Relaxed structures: Cmce P(010) on Pnma LaGaO3(100)

3 cells of P(010) on 1 of LaGaO3(100), with [10-1] along [001]; the film is strained by +0.3% and −3.4% in the plane and +1.0% along its normal. The learned potential PET-MAD placed the film on the substrate, for up to three pairs of terminations. DFT then relaxed up to 6 Å on each side of the interface, with the rest of the substrate held and the rest of the film rigid, and the same atoms of each slab alone.

The interface (Ga14La14O42P60), relaxed in r2SCAN+rVV10:
130
Lattice="5.5103 0 0 0 7.7711 0 0 0 57.6" pbc="T T F"
O 1.032 3.967 6.54
O 1.028 7.688 6.54
La 0.16 1.944 7.387
O 3.164 5.83 7.392
O 2.596 1.939 7.568
Ga 2.615 3.963 7.581
La 0.061 5.83 7.603
Ga 2.613 7.696 7.581
O 4.293 0.219 8.641
O 4.291 3.667 8.637
O 1.589 4.148 9.174
O 1.587 7.505 9.173
La 2.841 1.942 10.096
O 0.347 1.943 10.237
O 5.153 5.828 10.246
Ga 5.508 3.898 10.255
Ga 5.508 7.759 10.256
La 2.749 5.828 10.45
O 4.005 0.286 11.5
O 4.006 3.598 11.5
O 1.233 4.173 11.801
O 1.233 7.484 11.801
La 5.482 1.943 12.906
Ga 2.755 0 13.027
Ga 2.755 3.886 13.027
O 3.137 5.828 12.978
O 2.374 1.943 13.077
La 0.028 5.828 13.149
O 4.277 0.287 14.254
O 4.277 3.599 14.254
O 1.522 4.173 14.547
O 1.522 7.484 14.547
La 2.784 1.943 15.651
O 5.129 5.828 15.723
Ga 0 0 15.773
O 0.382 1.943 15.823
Ga 0 3.886 15.773
La 2.727 5.828 15.895
O 3.988 0.287 16.999
O 3.988 3.599 16.999
O 1.233 4.173 17.292
O 1.233 7.484 17.292
La 5.482 1.943 18.396
Ga 2.755 0 18.518
Ga 2.755 3.886 18.518
O 3.137 5.828 18.469
O 2.374 1.943 18.568
La 0.028 5.828 18.64
O 4.306 0.274 19.702
O 4.309 3.612 19.697
O 1.534 4.149 20.086
O 1.533 7.505 20.088
La 2.762 1.942 21.058
O 5.155 5.828 21.218
O 0.351 1.941 21.336
Ga 5.501 3.901 21.285
Ga 5.5 7.753 21.285
La 2.689 5.824 21.456
O 3.893 0.245 22.341
O 3.885 3.639 22.324
O 1.16 4.173 22.976
O 1.157 7.481 22.982
Ga 2.852 0.065 23.923
La 5.459 1.943 23.863
Ga 2.868 3.818 23.926
O 2.336 1.945 24.031
O 2.996 5.825 24.01
La 5.401 5.815 24.432
O 4.392 0.154 25.004
O 4.433 3.738 24.964
P 3.775 1.495 27.448
P 0.39 1.993 27.422
P 1.997 6.639 27.436
P 2.312 4.489 27.505
P 4.132 7.1 27.526
P 0.169 4.153 27.566
P 1.053 1.526 29.527
P 1.318 7.142 29.536
P 3.2 1.915 29.587
P 2.925 4.074 29.634
P 5.054 4.531 29.692
P 4.697 6.689 29.672
P 2.851 0.21 32.861
P 4.982 0.647 32.851
P 4.688 2.8 32.861
P 1.309 3.237 32.851
P 1.015 5.391 32.861
P 3.146 5.827 32.851
P 0.099 0.211 34.974
P 2.228 0.65 34.985
P 1.935 2.802 34.974
P 4.065 3.241 34.985
P 3.772 5.392 34.974
P 0.391 5.831 34.985
P 3.77 1.505 38.245
P 0.39 1.942 38.235
P 0.096 4.095 38.245
P 2.227 4.532 38.235
P 1.933 6.686 38.245
P 4.064 7.123 38.235
P 1.017 1.506 40.359
P 3.147 1.945 40.37
P 2.854 4.097 40.359
P 4.983 4.536 40.37
P 4.69 6.687 40.359
P 1.31 7.126 40.37
P 2.851 0.21 43.63
P 4.982 0.647 43.62
P 4.688 2.8 43.63
P 1.309 3.237 43.62
P 1.015 5.391 43.63
P 3.146 5.827 43.62
P 0.099 0.211 45.743
P 1.935 2.802 45.743
P 3.772 5.392 45.743
P 2.228 0.65 45.754
P 4.065 3.241 45.754
P 0.391 5.831 45.754
P 3.741 1.521 49.002
P 0.36 1.961 48.991
P 0.068 4.112 49.002
P 2.197 4.551 48.991
P 1.905 6.702 49.002
P 4.034 7.141 48.991
P 0.99 1.52 51.094
P 3.114 1.962 51.108
P 2.827 4.11 51.094
P 4.951 4.552 51.108
P 4.664 6.701 51.094
P 1.277 7.142 51.108

The strained slab of Cmce P(010) alone (P60), relaxed in r2SCAN+rVV10:
60
Lattice="5.5103 0 0 0 7.7711 0 0 0 38.4" pbc="T T F"
P 3.69 1.539 7.397
P 0.311 1.975 7.388
P 0.017 4.128 7.398
P 2.148 4.565 7.388
P 1.854 6.719 7.398
P 3.985 7.157 7.388
P 0.933 1.54 9.509
P 3.07 1.973 9.52
P 2.77 4.13 9.51
P 4.906 4.564 9.52
P 4.606 6.721 9.51
P 1.233 7.154 9.52
P 4.974 0.632 12.746
P 1.301 3.223 12.746
P 3.137 5.813 12.746
P 2.843 0.196 12.756
P 4.68 2.786 12.756
P 1.006 5.376 12.756
P 0.09 0.197 14.87
P 2.22 0.636 14.881
P 1.927 2.787 14.87
P 4.057 3.226 14.881
P 3.764 5.378 14.87
P 0.383 5.817 14.881
P 3.762 1.491 18.141
P 0.382 1.927 18.131
P 0.088 4.081 18.141
P 2.219 4.518 18.131
P 1.925 6.671 18.141
P 4.056 7.108 18.131
P 1.009 1.492 20.255
P 3.138 1.931 20.265
P 2.846 4.083 20.255
P 4.975 4.521 20.265
P 4.682 6.673 20.255
P 1.302 7.112 20.265
P 2.843 0.196 23.525
P 4.974 0.632 23.515
P 4.68 2.786 23.525
P 1.301 3.223 23.515
P 1.006 5.376 23.525
P 3.137 5.813 23.515
P 0.09 0.197 25.639
P 2.22 0.636 25.65
P 1.927 2.787 25.639
P 4.057 3.226 25.65
P 3.764 5.378 25.639
P 0.383 5.817 25.65
P 3.733 1.507 28.898
P 0.352 1.946 28.886
P 0.06 4.097 28.898
P 2.189 4.537 28.886
P 1.897 6.688 28.898
P 4.026 7.127 28.886
P 0.982 1.506 30.99
P 3.106 1.947 31.003
P 2.819 4.096 30.99
P 4.943 4.538 31.003
P 4.656 6.686 30.99
P 1.269 7.128 31.003

The interface (Ga14La14O42P60), relaxed in r2SCAN+rVV10:
130
Lattice="5.5103 0 0 0 7.7711 0 0 0 57.6" pbc="T T F"
O 4.745 7.749 6.522
O 1.026 3.901 6.568
O 2.537 1.768 7.475
O 2.949 5.832 7.514
Ga 3.117 7.728 7.503
La 0.128 1.846 7.55
Ga 2.582 3.889 7.587
La 0.034 5.755 7.604
O 4.255 3.638 8.532
O 1.3 7.517 8.904
O 4.018 0.18 9.126
O 1.591 4.049 9.216
La 2.779 1.924 10.21
O 5.134 5.769 10.247
O 0.307 1.94 10.301
Ga 0.008 3.883 10.33
Ga 5.49 7.729 10.319
La 2.716 5.895 10.363
O 3.98 3.593 11.502
O 4.046 0.281 11.65
O 1.233 4.173 11.829
O 1.233 7.484 11.829
La 5.482 1.943 12.934
O 3.137 5.828 13.006
Ga 2.755 0 13.056
O 2.374 1.943 13.105
Ga 2.755 3.886 13.056
La 0.028 5.828 13.177
O 4.277 0.287 14.282
O 4.277 3.599 14.282
O 1.522 4.173 14.575
O 1.522 7.484 14.575
La 2.784 1.943 15.679
Ga 0 0 15.801
Ga 0 3.886 15.801
O 5.129 5.828 15.751
O 0.382 1.943 15.851
La 2.727 5.828 15.923
O 3.988 0.287 17.027
O 3.988 3.599 17.027
O 1.233 4.173 17.32
O 1.233 7.484 17.32
La 5.482 1.943 18.425
Ga 2.755 0 18.546
Ga 2.755 3.886 18.546
O 3.137 5.828 18.497
O 2.374 1.943 18.596
La 0.028 5.828 18.668
O 4.35 3.667 19.694
O 1.359 7.495 19.879
O 4.12 0.243 19.959
O 1.572 4.155 20.118
La 2.767 1.944 21.236
Ga 0.042 0.052 21.304
O 0.324 1.986 21.321
Ga 0.022 3.897 21.295
La 2.781 5.872 21.317
O 5.247 5.863 21.342
O 3.909 3.752 22.307
O 1.617 7.679 22.389
O 4.316 0.232 22.925
O 1.229 4.096 22.989
Ga 2.968 3.927 23.947
Ga 2.594 0.059 23.983
O 2.598 2.016 24.041
O 2.983 5.915 23.987
La 0.074 2.025 24.089
La 5.492 5.921 24.052
O 1.01 0.003 25.006
O 4.544 3.902 24.966
P 3.805 2.067 27.541
P 1.671 1.627 27.561
P 3.515 4.23 27.564
P 0.151 4.648 27.613
P 5.346 6.79 27.601
P 1.973 7.235 27.575
P 4.429 1.635 29.664
P 1.061 2.05 29.684
P 0.774 4.208 29.728
P 2.911 4.648 29.703
P 2.574 6.808 29.711
P 4.709 7.25 29.708
P 0.611 0.44 32.942
P 2.741 0.877 32.932
P 2.447 3.031 32.942
P 4.578 3.468 32.932
P 4.284 5.621 32.942
P 0.905 6.058 32.932
P 3.368 0.442 35.056
P 5.498 0.881 35.067
P 5.205 3.032 35.056
P 1.824 3.471 35.067
P 1.531 5.623 35.056
P 3.661 6.062 35.067
P 1.529 1.736 38.327
P 3.66 2.172 38.317
P 3.366 4.326 38.327
P 5.497 4.763 38.317
P 5.203 6.916 38.327
P 1.823 7.353 38.317
P 4.286 1.737 40.441
P 0.613 4.327 40.441
P 2.45 6.918 40.441
P 0.906 2.176 40.451
P 2.742 4.766 40.451
P 4.579 7.357 40.451
P 0.611 0.44 43.711
P 2.741 0.877 43.701
P 2.447 3.031 43.711
P 4.578 3.468 43.701
P 4.284 5.621 43.711
P 0.905 6.058 43.701
P 3.368 0.442 45.825
P 5.498 0.881 45.836
P 5.205 3.032 45.825
P 1.824 3.471 45.836
P 1.531 5.623 45.825
P 3.661 6.062 45.836
P 1.501 1.752 49.084
P 3.63 2.191 49.072
P 3.337 4.342 49.084
P 5.467 4.782 49.072
P 5.174 6.933 49.084
P 1.793 7.372 49.072
P 4.26 1.751 51.176
P 0.873 2.192 51.189
P 0.586 4.341 51.176
P 2.71 4.783 51.189
P 2.423 6.931 51.176
P 4.547 7.373 51.189
